Relaxed surfaces of HfAlMo (Cmcm)

Miller indices refer to the conventional cell with roughly a = 5.3 Å, b = 9.2 Å, c = 8.6 Å. A slab's termination, or an adsorbate's site, needn't be the most stable one. Unless it was free, the lattice is the bulk crystal's, which may come from another functional.

A (010) slab (8 Al, 8 Hf and 8 Mo atoms), relaxed in RPBE:
24
Lattice="5.3045 0 0 0 8.7569 0 0 0 22.8014" pbc="T T F"
Al 0 6.568 7.334
Hf 2.652 4.966 7.732
Hf 2.652 8.17 7.732
Mo 1.502 2.189 8.34
Mo 3.802 2.189 8.34
Al 0 4.38 9.051
Al 0 8.756 9.051
Mo 1.384 6.568 9.825
Mo 3.92 6.568 9.825
Hf 2.652 0.582 10.614
Al 0 2.189 10.63
Hf 2.652 3.797 10.614
Hf 0 4.96 12.187
Al 2.652 6.568 12.172
Hf 0 8.175 12.187
Mo 1.268 2.189 12.977
Mo 4.036 2.189 12.977
Al 2.652 0.001 13.75
Al 2.652 4.377 13.75
Mo 1.15 6.568 14.462
Mo 4.154 6.568 14.462
Hf 0 0.587 15.069
Hf 0 3.791 15.069
Al 2.652 2.189 15.467

A (010) slab with CO added as an adsorbate (16 Al, 1 C, 16 Hf, 16 Mo and 1 O atoms), relaxed in RPBE with the first 24 atoms held:
50
Lattice="5.3045 8.7569 0 -5.3045 8.7569 0 0 0 22.8014" pbc="T T F"
Al 0 6.568 6.084
Al 0 15.325 6.084
Hf -2.652 4.966 6.482
Hf 2.652 4.966 6.482
Hf -2.652 8.17 6.482
Hf 2.652 8.17 6.482
Mo -3.802 10.946 7.09
Mo -1.502 10.946 7.09
Mo 1.502 10.946 7.09
Mo 3.802 10.946 7.09
Al 0 -0.001 7.801
Al 0 4.38 7.801
Al 0 8.756 7.801
Al 0 13.137 7.801
Mo -3.92 6.568 8.575
Mo -1.384 6.568 8.575
Mo 1.384 6.568 8.575
Mo 3.92 6.568 8.575
Al 0 2.189 9.38
Hf -2.652 9.339 9.364
Hf 2.652 9.339 9.364
Al 0 10.946 9.38
Hf -2.652 12.554 9.364
Hf 2.652 12.554 9.364
Hf 0.002 4.95 10.925
Al -2.646 6.573 10.922
Al 2.638 6.574 10.908
Hf 0.002 8.175 10.927
Hf -0.039 13.718 10.935
Hf -0.007 16.924 10.987
Mo -1.258 2.199 11.718
Mo 1.275 2.191 11.73
Mo -1.266 10.931 11.708
Mo 1.275 10.945 11.732
Al -2.633 4.373 12.499
Al -2.656 8.757 12.511
Al 2.694 8.756 12.518
Al -2.635 13.131 12.497
Mo -1.106 15.297 13.119
Mo -1.106 6.571 13.184
Mo 1.193 6.566 13.208
Mo 1.304 15.341 13.433
Hf 0.02 3.792 13.812
Hf 0.031 9.343 13.816
Hf 0.041 12.524 13.818
Hf 0.036 0.595 13.98
Al -2.617 10.968 14.202
Al 2.68 10.95 14.215
C 0.469 16.052 15.037
O 0.057 16.871 15.894

A (010) slab with CO added as an adsorbate (16 Al, 1 C, 16 Hf, 16 Mo and 1 O atoms), relaxed in RPBE with the first 24 atoms held:
50
Lattice="5.3045 8.7569 0 -5.3045 8.7569 0 0 0 22.8014" pbc="T T F"
Al 0 6.568 6.084
Al 0 15.325 6.084
Hf -2.652 4.966 6.482
Hf 2.652 4.966 6.482
Hf -2.652 8.17 6.482
Hf 2.652 8.17 6.482
Mo -3.802 10.946 7.09
Mo -1.502 10.946 7.09
Mo 1.502 10.946 7.09
Mo 3.802 10.946 7.09
Al 0 -0.001 7.801
Al 0 4.38 7.801
Al 0 8.756 7.801
Al 0 13.137 7.801
Mo -3.92 6.568 8.575
Mo -1.384 6.568 8.575
Mo 1.384 6.568 8.575
Mo 3.92 6.568 8.575
Al 0 2.189 9.38
Hf -2.652 9.339 9.364
Hf 2.652 9.339 9.364
Al 0 10.946 9.38
Hf -2.652 12.554 9.364
Hf 2.652 12.554 9.364
Al -2.657 6.565 10.915
Al 2.657 6.565 10.915
Hf 0 8.191 10.908
Hf 0 13.709 10.926
Hf 0 16.943 10.926
Hf 0 4.981 10.981
Mo -1.256 2.192 11.732
Mo 1.256 2.192 11.732
Mo -1.262 10.95 11.729
Mo 1.262 10.95 11.729
Al -2.642 4.373 12.499
Al 2.642 4.373 12.499
Al -2.657 8.768 12.483
Al 2.657 8.768 12.483
Mo -1.161 15.329 13.184
Mo 1.161 15.329 13.184
Mo -1.273 6.558 13.272
Mo 1.273 6.558 13.272
Hf 0 0.575 13.822
Hf 0 12.533 13.814
Hf 0 9.268 13.85
Hf 0 3.856 13.982
Al -2.652 10.932 14.209
Al 2.652 10.932 14.209
C 0 5.833 14.856
O 0 7.194 14.993

A (100) slab (16 Al, 16 Hf and 16 Mo atoms), relaxed in RPBE:
48
Lattice="8.7569 0 0 0 9.3364 0 0 0 25.4671" pbc="T T F"
Mo 6.568 0.467 7.739
Mo 2.189 8.869 7.739
Al 6.568 3.104 8.735
Al 2.189 6.232 8.735
Hf 0.52 1.519 8.812
Hf 3.859 1.519 8.812
Al 0 4.668 8.826
Al 4.378 4.668 8.826
Hf 4.898 7.817 8.812
Hf 8.237 7.817 8.812
Mo 6.568 0.798 10.075
Mo 2.189 3.772 10.062
Mo 6.568 5.565 10.062
Mo 2.189 8.538 10.075
Hf 4.945 3.13 11.347
Hf 8.19 3.13 11.347
Hf 0.567 6.206 11.347
Hf 3.812 6.206 11.347
Al 0 0 11.479
Al 4.378 0 11.479
Al 2.189 1.545 11.464
Al 6.568 7.791 11.464
Mo 2.189 3.926 12.533
Mo 6.568 5.41 12.533
Mo 6.568 0.742 12.934
Mo 2.189 8.594 12.934
Al 6.568 3.123 14.003
Al 0 4.668 13.988
Al 4.378 4.668 13.988
Al 2.189 6.213 14.003
Hf 0.567 1.538 14.121
Hf 3.812 1.538 14.121
Hf 4.945 7.798 14.121
Hf 8.19 7.798 14.121
Mo 6.568 0.896 15.406
Mo 2.189 3.87 15.392
Mo 6.568 5.466 15.392
Mo 2.189 8.44 15.406
Al 0 0 16.641
Al 4.378 0 16.641
Al 2.189 1.564 16.732
Hf 4.898 3.149 16.655
Hf 8.237 3.149 16.655
Hf 0.52 6.187 16.655
Hf 3.859 6.187 16.655
Al 6.568 7.772 16.732
Mo 2.189 4.201 17.728
Mo 6.568 5.135 17.728

A (100) slab with CO added as an adsorbate (16 Al, 1 C, 16 Hf, 16 Mo and 1 O atoms), relaxed in RPBE with the first 24 atoms held:
50
Lattice="8.7569 0 0 0 9.3364 0 0 0 25.4671" pbc="T T F"
Mo 6.568 0.467 6.489
Mo 2.189 8.869 6.489
Al 6.568 3.104 7.485
Al 2.189 6.232 7.485
Hf 0.52 1.519 7.562
Hf 3.859 1.519 7.562
Al 0 4.668 7.576
Al 4.378 4.668 7.576
Hf 4.898 7.817 7.562
Hf 8.237 7.817 7.562
Mo 6.568 0.798 8.825
Mo 2.189 3.772 8.812
Mo 6.568 5.565 8.812
Mo 2.189 8.538 8.825
Hf 4.945 3.13 10.097
Hf 8.19 3.13 10.097
Hf 0.567 6.206 10.097
Hf 3.812 6.206 10.097
Al 0 0 10.229
Al 4.378 0 10.229
Al 2.189 1.545 10.214
Al 6.568 7.791 10.214
Mo 2.189 3.926 11.283
Mo 6.568 5.41 11.283
Mo 6.567 0.746 11.679
Mo 2.187 8.592 11.679
Al 4.374 4.672 12.728
Hf 3.833 1.543 12.841
Al 6.569 3.127 12.769
Al 8.751 4.668 12.763
Al 2.178 6.21 12.763
Hf 0.583 1.541 12.867
Hf 4.945 7.798 12.85
Hf 8.178 7.79 12.853
Mo 6.578 0.886 14.147
Mo 2.225 8.452 14.14
Mo 2.201 3.855 14.158
Mo 6.543 5.484 14.15
Al 4.402 0.011 15.383
Al 2.256 1.543 15.446
Hf 8.211 3.095 15.433
Hf 4.916 3.216 15.373
Hf 3.813 6.2 15.371
Al 0.02 9.319 15.355
Hf 0.501 6.209 15.455
Al 6.557 7.794 15.478
Mo 2.026 4.108 16.537
Mo 6.74 5.284 16.544
C 8.726 4.743 17.087
O 0.212 3.491 17.565

A (100) slab with CO added as an adsorbate (16 Al, 1 C, 16 Hf, 16 Mo and 1 O atoms), relaxed in RPBE with the first 24 atoms held:
50
Lattice="8.7569 0 0 0 9.3364 0 0 0 25.4671" pbc="T T F"
Mo 6.568 0.467 6.489
Mo 2.189 8.869 6.489
Al 6.568 3.104 7.485
Al 2.189 6.232 7.485
Hf 0.52 1.519 7.562
Hf 3.859 1.519 7.562
Al 0 4.668 7.576
Al 4.378 4.668 7.576
Hf 4.898 7.817 7.562
Hf 8.237 7.817 7.562
Mo 6.568 0.798 8.825
Mo 2.189 3.772 8.812
Mo 6.568 5.565 8.812
Mo 2.189 8.538 8.825
Hf 4.945 3.13 10.097
Hf 8.19 3.13 10.097
Hf 0.567 6.206 10.097
Hf 3.812 6.206 10.097
Al 0 0 10.229
Al 4.378 0 10.229
Al 2.189 1.545 10.214
Al 6.568 7.791 10.214
Mo 2.189 3.926 11.283
Mo 6.568 5.41 11.283
Mo 6.566 0.742 11.679
Mo 2.187 8.593 11.689
Al 4.382 4.673 12.734
Hf 3.82 1.536 12.834
Al 6.577 3.12 12.76
Al 0.007 4.659 12.756
Al 2.182 6.211 12.769
Hf 4.948 7.798 12.845
Hf 0.599 1.54 12.851
Hf 8.179 7.802 12.851
Mo 6.584 0.881 14.154
Mo 2.219 3.866 14.151
Mo 6.554 5.455 14.153
Mo 2.238 8.452 14.164
Hf 4.914 3.162 15.33
Al 4.397 0.032 15.374
Hf 0.486 6.172 15.404
Hf 3.83 6.214 15.418
Al 0.028 9.321 15.358
Al 2.221 1.585 15.477
Hf 8.231 3.056 15.471
Al 6.528 7.771 15.486
Mo 2.028 4.198 16.547
Mo 6.702 5.247 16.545
C 0.055 4.725 17.094
O 7.928 3.77 17.562
